Relaxed structures from a DFT study of Ru(cyclo[CH2CHCHCHCHCH]) adsorbed on Al-terminated RuAl(100)

They can include metastable forms and reference structures, such as a clean host or a free molecule. Learned potentials proposed many of the starting structures, and made any amorphous part.

A slab (Al48C6H7Ru37), relaxed in rev-vdW-DF2 with the first 48 atoms held:
98
Lattice="10.7907 0 0 -4.1503 9.9606 0 0 0 27.5" pbc="T T F"
Al 0 0 6
Al 4.15 0.83 6
Al 8.3 1.66 6
Al 1.66 2.49 6
Al 5.81 3.32 6
Al -0.83 4.15 6
Al 3.32 4.98 6
Al 7.471 5.81 6
Al 0.83 6.64 6
Al 4.98 7.471 6
Al -1.66 8.3 6
Al 2.49 9.131 6
Ru 2.075 0.415 7.496
Ru 6.225 1.245 7.496
Ru -0.415 2.075 7.496
Ru 3.735 2.905 7.496
Ru 7.886 3.735 7.496
Ru 1.245 4.565 7.496
Ru 5.395 5.395 7.496
Ru -1.245 6.225 7.496
Ru 2.905 7.056 7.496
Ru 7.055 7.886 7.496
Ru 0.415 8.716 7.496
Ru 4.565 9.546 7.496
Al 0 0 8.993
Al 4.15 0.83 8.993
Al 8.3 1.66 8.993
Al 1.66 2.49 8.993
Al 5.81 3.32 8.993
Al -0.83 4.15 8.993
Al 3.32 4.98 8.993
Al 7.471 5.81 8.993
Al 0.83 6.64 8.993
Al 4.98 7.471 8.993
Al -1.66 8.3 8.993
Al 2.49 9.131 8.993
Ru 2.075 0.415 10.489
Ru 6.225 1.245 10.489
Ru -0.415 2.075 10.489
Ru 3.735 2.905 10.489
Ru 7.886 3.735 10.489
Ru 1.245 4.565 10.489
Ru 5.395 5.395 10.489
Ru -1.245 6.225 10.489
Ru 2.905 7.056 10.489
Ru 7.055 7.886 10.489
Ru 0.415 8.716 10.489
Ru 4.565 9.546 10.489
Al 0.001 0.013 11.973
Al 4.146 0.834 11.971
Al 8.302 1.662 11.972
Al 1.659 2.479 11.976
Al 5.808 3.325 11.974
Al -0.826 4.141 11.975
Al 3.334 4.988 11.98
Al 7.461 5.81 11.975
Al 0.842 6.639 11.976
Al 4.963 7.462 11.977
Al -1.665 8.31 11.971
Al 2.494 9.126 11.972
Ru -1.245 6.23 13.416
Ru 6.225 1.247 13.54
Ru 3.735 2.903 13.534
Ru 7.893 3.745 13.509
Ru 1.244 4.563 13.507
Ru 7.05 7.89 13.494
Ru 0.411 8.713 13.491
Ru 4.561 9.546 13.53
Ru 2.078 0.388 13.559
Ru -0.418 2.095 13.553
Ru 5.427 5.404 13.568
Ru 2.876 7.045 13.576
Al 4.148 0.81 14.794
Al 8.304 1.672 14.794
Al 1.658 2.486 14.795
Al 5.821 3.326 14.796
Al 3.327 4.976 14.797
Al 4.984 7.476 14.798
Al 2.472 9.126 14.796
Al 6.639 9.956 14.795
Al -0.834 4.193 14.914
Al 7.538 5.836 14.905
Al 0.762 6.632 14.904
Al -1.653 8.24 14.906
Ru -1.228 6.212 16.386
H 7.289 7.556 17.839
H 0.75 7.959 17.834
C -2.513 7.123 18.011
C -0.142 7.347 17.999
H -1.496 9.022 18.089
H 7.487 5.084 18.195
H 1.016 5.489 18.168
C 8.371 5.725 18.227
C 0.029 5.953 18.209
C -1.129 5.13 18.359
H -1.028 4.053 18.497
C -1.398 8.014 18.52
H -1.404 8.133 19.628

A slab (Al48C6H7Ru37), relaxed in rev-vdW-DF2 with the first 48 atoms held:
98
Lattice="10.7907 0 0 -4.1503 9.9606 0 0 0 27.5" pbc="T T F"
Al 0 0 6
Al 4.15 0.83 6
Al 8.3 1.66 6
Al 1.66 2.49 6
Al 5.81 3.32 6
Al -0.83 4.15 6
Al 3.32 4.98 6
Al 7.471 5.81 6
Al 0.83 6.64 6
Al 4.98 7.471 6
Al -1.66 8.3 6
Al 2.49 9.131 6
Ru 2.075 0.415 7.496
Ru 6.225 1.245 7.496
Ru -0.415 2.075 7.496
Ru 3.735 2.905 7.496
Ru 7.886 3.735 7.496
Ru 1.245 4.565 7.496
Ru 5.395 5.395 7.496
Ru -1.245 6.225 7.496
Ru 2.905 7.056 7.496
Ru 7.055 7.886 7.496
Ru 0.415 8.716 7.496
Ru 4.565 9.546 7.496
Al 0 0 8.993
Al 4.15 0.83 8.993
Al 8.3 1.66 8.993
Al 1.66 2.49 8.993
Al 5.81 3.32 8.993
Al -0.83 4.15 8.993
Al 3.32 4.98 8.993
Al 7.471 5.81 8.993
Al 0.83 6.64 8.993
Al 4.98 7.471 8.993
Al -1.66 8.3 8.993
Al 2.49 9.131 8.993
Ru 2.075 0.415 10.489
Ru 6.225 1.245 10.489
Ru -0.415 2.075 10.489
Ru 3.735 2.905 10.489
Ru 7.886 3.735 10.489
Ru 1.245 4.565 10.489
Ru 5.395 5.395 10.489
Ru -1.245 6.225 10.489
Ru 2.905 7.056 10.489
Ru 7.055 7.886 10.489
Ru 0.415 8.716 10.489
Ru 4.565 9.546 10.489
Al 4.147 0.841 11.978
Al 8.293 1.656 11.976
Al 1.66 2.51 11.976
Al 5.809 3.312 11.976
Al -0.826 4.151 11.973
Al 3.319 4.964 11.973
Al 7.469 5.814 11.973
Al 0.832 6.63 11.975
Al 4.999 7.478 11.976
Al -1.67 8.299 11.975
Al 2.502 9.131 11.978
Al 6.626 9.953 11.973
Ru 0.415 8.715 13.412
Ru 2.063 0.417 13.489
Ru 6.208 1.219 13.535
Ru -0.418 2.082 13.522
Ru 7.881 3.728 13.541
Ru 5.403 5.395 13.523
Ru -1.242 6.231 13.501
Ru 2.912 7.044 13.489
Ru 3.738 2.885 13.554
Ru 1.243 4.599 13.575
Ru 7.088 7.897 13.575
Ru 4.547 9.54 13.554
Al 0.002 0.01 14.798
Al 8.298 1.649 14.795
Al 1.657 2.486 14.792
Al 5.801 3.313 14.795
Al -0.833 4.17 14.794
Al 3.329 4.985 14.799
Al 7.49 5.816 14.795
Al 4.978 7.466 14.791
Al 4.116 0.784 14.927
Al 0.817 6.721 14.908
Al -1.58 8.322 14.909
Al 2.463 9.081 14.925
Ru 0.445 8.753 16.37
H -1.352 6.151 17.485
H 1.15 5.958 17.576
H -2.399 8.43 17.613
C 0.645 6.915 17.756
C -1.326 8.286 17.782
C -0.829 6.893 18.111
C 1.44 8.002 18.204
C -0.576 9.403 18.23
H 3.112 0.429 18.311
H 2.526 7.909 18.267
C 0.823 9.26 18.491
H 5.566 0.145 18.835
H -1.015 6.604 19.171

A slab (Al48C6H7Ru37), relaxed in rev-vdW-DF2 with the first 48 atoms held:
98
Lattice="10.7907 0 0 -4.1503 9.9606 0 0 0 27.5" pbc="T T F"
Al 0 0 6
Al 4.15 0.83 6
Al 8.3 1.66 6
Al 1.66 2.49 6
Al 5.81 3.32 6
Al -0.83 4.15 6
Al 3.32 4.98 6
Al 7.471 5.81 6
Al 0.83 6.64 6
Al 4.98 7.471 6
Al -1.66 8.3 6
Al 2.49 9.131 6
Ru 2.075 0.415 7.496
Ru 6.225 1.245 7.496
Ru -0.415 2.075 7.496
Ru 3.735 2.905 7.496
Ru 7.886 3.735 7.496
Ru 1.245 4.565 7.496
Ru 5.395 5.395 7.496
Ru -1.245 6.225 7.496
Ru 2.905 7.056 7.496
Ru 7.055 7.886 7.496
Ru 0.415 8.716 7.496
Ru 4.565 9.546 7.496
Al 0 0 8.993
Al 4.15 0.83 8.993
Al 8.3 1.66 8.993
Al 1.66 2.49 8.993
Al 5.81 3.32 8.993
Al -0.83 4.15 8.993
Al 3.32 4.98 8.993
Al 7.471 5.81 8.993
Al 0.83 6.64 8.993
Al 4.98 7.471 8.993
Al -1.66 8.3 8.993
Al 2.49 9.131 8.993
Ru 2.075 0.415 10.489
Ru 6.225 1.245 10.489
Ru -0.415 2.075 10.489
Ru 3.735 2.905 10.489
Ru 7.886 3.735 10.489
Ru 1.245 4.565 10.489
Ru 5.395 5.395 10.489
Ru -1.245 6.225 10.489
Ru 2.905 7.056 10.489
Ru 7.055 7.886 10.489
Ru 0.415 8.716 10.489
Ru 4.565 9.546 10.489
Al 0.01 0.002 11.975
Al 4.132 0.823 11.976
Al 8.299 1.671 11.975
Al 1.661 2.486 11.973
Al 5.811 3.337 11.973
Al -0.834 4.15 11.973
Al 3.321 4.989 11.976
Al 7.47 5.79 11.976
Al 0.837 6.645 11.976
Al 4.984 7.46 11.978
Al -1.646 8.308 11.973
Al 2.478 9.13 11.978
Ru 4.565 9.547 13.412
Ru 6.219 1.257 13.489
Ru -0.418 2.07 13.501
Ru 3.728 2.906 13.523
Ru 1.25 4.572 13.541
Ru -1.242 6.219 13.522
Ru 2.922 7.081 13.534
Ru 7.067 7.883 13.489
Ru 2.042 0.404 13.575
Ru 7.887 3.702 13.575
Ru 5.393 5.416 13.555
Ru 0.433 8.721 13.554
Al 4.152 0.834 14.791
Al 1.64 2.485 14.795
Al 5.801 3.316 14.799
Al -0.827 4.131 14.794
Al 3.329 4.988 14.795
Al 7.473 5.815 14.792
Al 0.833 6.652 14.794
Al -1.663 8.29 14.798
Al 8.314 1.581 14.908
Al 5.013 7.519 14.928
Al 2.517 9.18 14.925
Al 6.56 9.938 14.909
Ru 4.532 9.512 16.37
H -0.28 2.128 17.493
H 8.01 2.356 17.567
H -3.418 9.794 17.63
C 8.501 1.393 17.752
C 6.301 9.954 17.794
C 9.972 1.395 18.117
C 7.687 0.318 18.196
C 5.532 8.849 18.238
H 6.602 0.426 18.251
H 5.979 7.856 18.323
C 4.133 9.012 18.488
H 3.526 8.175 18.83
H -0.636 1.682 19.177
